Relaxed structures: P63/mmc Tc(10-10) on I4/mmm Ba4Sb2O(001)

7 cells of Tc(10-10) on 3 of Ba4Sb2O(001), with [1-21-3] along [010]; the film is strained by +1.8% and −3.0% in the plane and +1.1% along its normal. The learned potential PET-MAD placed the film on the substrate, for up to three pairs of terminations. DFT then relaxed up to 6 Å on each side of the interface, with the rest of the substrate held and the rest of the film rigid, and the same atoms of each slab alone.

The interface (Ba36O9Sb18Tc70), relaxed in r2SCAN+rVV10:
133
Lattice="5.2513 0 0 0 15.7538 0 0 0 50.4" pbc="T T F"
Ba 0 0.003 6.928
Ba 0 5.254 6.928
Ba 0 10.506 6.928
Sb 2.627 2.626 7.495
Sb 2.627 7.878 7.495
Sb 2.627 13.129 7.495
O 0.005 0.003 9.564
O 0.005 5.254 9.564
O 0.005 10.505 9.564
Ba 2.623 0 9.912
Ba 0.003 2.629 9.915
Ba 2.623 5.251 9.912
Ba 0.003 7.88 9.915
Ba 2.623 10.502 9.912
Ba 0.003 13.131 9.915
Sb 2.626 2.626 12.55
Sb 2.626 7.877 12.55
Sb 2.626 13.128 12.55
Ba 0 0 13.149
Ba 0 5.251 13.149
Ba 0 10.502 13.149
Ba 2.626 2.626 16.049
Ba 2.626 7.877 16.049
Ba 2.626 13.128 16.049
Sb 0 0 16.648
Sb 0 5.251 16.648
Sb 0 10.502 16.648
Ba 2.626 0 19.157
Ba 0 2.626 19.157
O 2.626 2.626 19.157
Ba 2.626 5.251 19.157
Ba 0 7.877 19.157
O 2.626 7.877 19.157
Ba 2.626 10.502 19.157
Ba 0 13.128 19.157
O 2.626 13.128 19.157
Sb 0 0 21.665
Sb 0 5.251 21.665
Sb 0 10.502 21.665
Ba 2.626 2.626 22.265
Ba 2.626 7.877 22.265
Ba 2.626 13.128 22.265
Ba 0 0 25.164
Ba 0 5.251 25.164
Ba 0 10.502 25.164
Sb 2.626 2.626 25.764
Sb 2.626 7.877 25.764
Sb 2.626 13.128 25.764
O 0 5.249 27.966
O 0.006 10.537 27.968
O 5.246 15.714 27.962
Ba 0.011 2.616 28.151
Ba 2.625 5.249 28.2
Ba 5.239 7.88 28.155
Ba 2.637 10.506 28.183
Ba 2.614 15.745 28.174
Ba 0 13.126 28.341
Sb 2.578 2.546 30.769
Sb 2.666 7.928 30.776
Ba 5.082 0.133 31.008
Ba 5.248 5.236 30.962
Ba 0.171 10.346 31.017
Sb 2.627 13.13 31.263
Tc 2.235 0.765 33.287
Tc 3.747 2.963 33.294
Tc 1.484 7.448 33.296
Tc 2.985 9.645 33.293
Tc 4.423 12.007 33.31
Tc 0.787 14.15 33.302
Tc 5.231 5.201 33.562
Tc 3.387 14.267 34.047
Tc 4.867 0.713 34.134
Tc 1.116 2.92 34.078
Tc 2.611 5.211 34.12
Tc 4.127 7.491 34.08
Tc 0.365 9.706 34.137
Tc 1.846 11.91 34.052
Tc 2.992 1.834 35.569
Tc 2.226 8.581 35.569
Tc 3.726 10.835 35.592
Tc 5.225 13.088 35.59
Tc 1.494 15.326 35.583
Tc 4.47 4.053 35.698
Tc 0.751 6.361 35.699
Tc 0.377 1.817 36.409
Tc 1.866 4.081 36.429
Tc 3.365 6.332 36.427
Tc 4.854 8.597 36.413
Tc 1.133 10.843 36.423
Tc 2.614 13.084 36.39
Tc 4.096 15.327 36.426
Tc 2.233 0.693 37.995
Tc 3.731 2.946 38.024
Tc 5.235 5.204 38.034
Tc 1.489 7.46 38.024
Tc 2.981 9.715 37.997
Tc 4.48 11.961 37.993
Tc 0.737 14.2 37.991
Tc 4.863 0.702 38.8
Tc 1.112 2.952 38.8
Tc 2.612 5.203 38.8
Tc 4.112 7.453 38.8
Tc 0.361 9.704 38.8
Tc 1.862 11.954 38.8
Tc 3.362 14.205 38.8
Tc 2.985 1.83 40.396
Tc 4.486 4.081 40.396
Tc 0.735 6.331 40.396
Tc 2.235 8.582 40.396
Tc 3.735 10.832 40.396
Tc 5.236 13.083 40.396
Tc 1.485 15.333 40.396
Tc 0.364 1.829 41.225
Tc 1.865 4.079 41.225
Tc 3.365 6.33 41.225
Tc 4.865 8.581 41.225
Tc 1.115 10.831 41.225
Tc 2.615 13.082 41.225
Tc 4.115 15.332 41.225
Tc 2.242 0.713 42.758
Tc 3.742 2.964 42.758
Tc 5.243 5.214 42.758
Tc 1.492 7.465 42.758
Tc 2.992 9.715 42.758
Tc 4.492 11.966 42.758
Tc 0.742 14.216 42.758
Tc 4.862 0.699 43.464
Tc 1.111 2.95 43.464
Tc 2.612 5.2 43.464
Tc 4.112 7.451 43.464
Tc 0.361 9.701 43.464
Tc 1.862 11.952 43.464
Tc 3.362 14.203 43.464

The strained slab of P63/mmc Tc(10-10) alone (Tc70), relaxed in r2SCAN+rVV10:
70
Lattice="5.2513 0 0 0 15.7538 0 0 0 24" pbc="T T F"
Tc 2.228 0.688 6.972
Tc 3.728 2.938 6.972
Tc 5.229 5.189 6.972
Tc 1.478 7.439 6.972
Tc 2.978 9.69 6.972
Tc 4.479 11.94 6.972
Tc 0.727 14.191 6.972
Tc 4.864 0.696 7.684
Tc 1.113 2.946 7.684
Tc 2.613 5.197 7.684
Tc 4.113 7.447 7.684
Tc 0.362 9.698 7.684
Tc 1.863 11.948 7.684
Tc 3.363 14.199 7.684
Tc 2.977 1.816 9.215
Tc 4.478 4.067 9.215
Tc 0.727 6.317 9.215
Tc 2.227 8.568 9.215
Tc 3.728 10.819 9.215
Tc 5.228 13.069 9.215
Tc 1.477 15.32 9.215
Tc 0.359 1.818 10.011
Tc 1.859 4.068 10.011
Tc 3.359 6.319 10.011
Tc 4.86 8.569 10.011
Tc 1.109 10.82 10.011
Tc 2.609 13.07 10.011
Tc 4.11 15.321 10.011
Tc 2.23 0.692 11.612
Tc 3.731 2.942 11.612
Tc 5.231 5.193 11.612
Tc 1.48 7.443 11.612
Tc 2.981 9.694 11.612
Tc 4.481 11.944 11.612
Tc 0.73 14.195 11.612
Tc 4.858 0.69 12.401
Tc 1.107 2.941 12.401
Tc 2.607 5.191 12.401
Tc 4.108 7.442 12.401
Tc 0.357 9.692 12.401
Tc 1.857 11.943 12.401
Tc 3.357 14.194 12.401
Tc 2.98 1.819 13.998
Tc 4.481 4.069 13.998
Tc 0.73 6.32 13.998
Tc 2.23 8.57 13.998
Tc 3.731 10.821 13.998
Tc 5.231 13.072 13.998
Tc 1.48 15.322 13.998
Tc 0.36 1.817 14.827
Tc 1.86 4.068 14.827
Tc 3.361 6.319 14.827
Tc 4.861 8.569 14.827
Tc 1.11 10.82 14.827
Tc 2.61 13.07 14.827
Tc 4.111 15.321 14.827
Tc 2.237 0.702 16.36
Tc 3.738 2.952 16.36
Tc 5.238 5.203 16.36
Tc 1.487 7.453 16.36
Tc 2.987 9.704 16.36
Tc 4.488 11.954 16.36
Tc 0.737 14.205 16.36
Tc 4.858 0.688 17.066
Tc 1.107 2.938 17.066
Tc 2.607 5.189 17.066
Tc 4.107 7.439 17.066
Tc 0.357 9.69 17.066
Tc 1.857 11.941 17.066
Tc 3.357 14.191 17.066
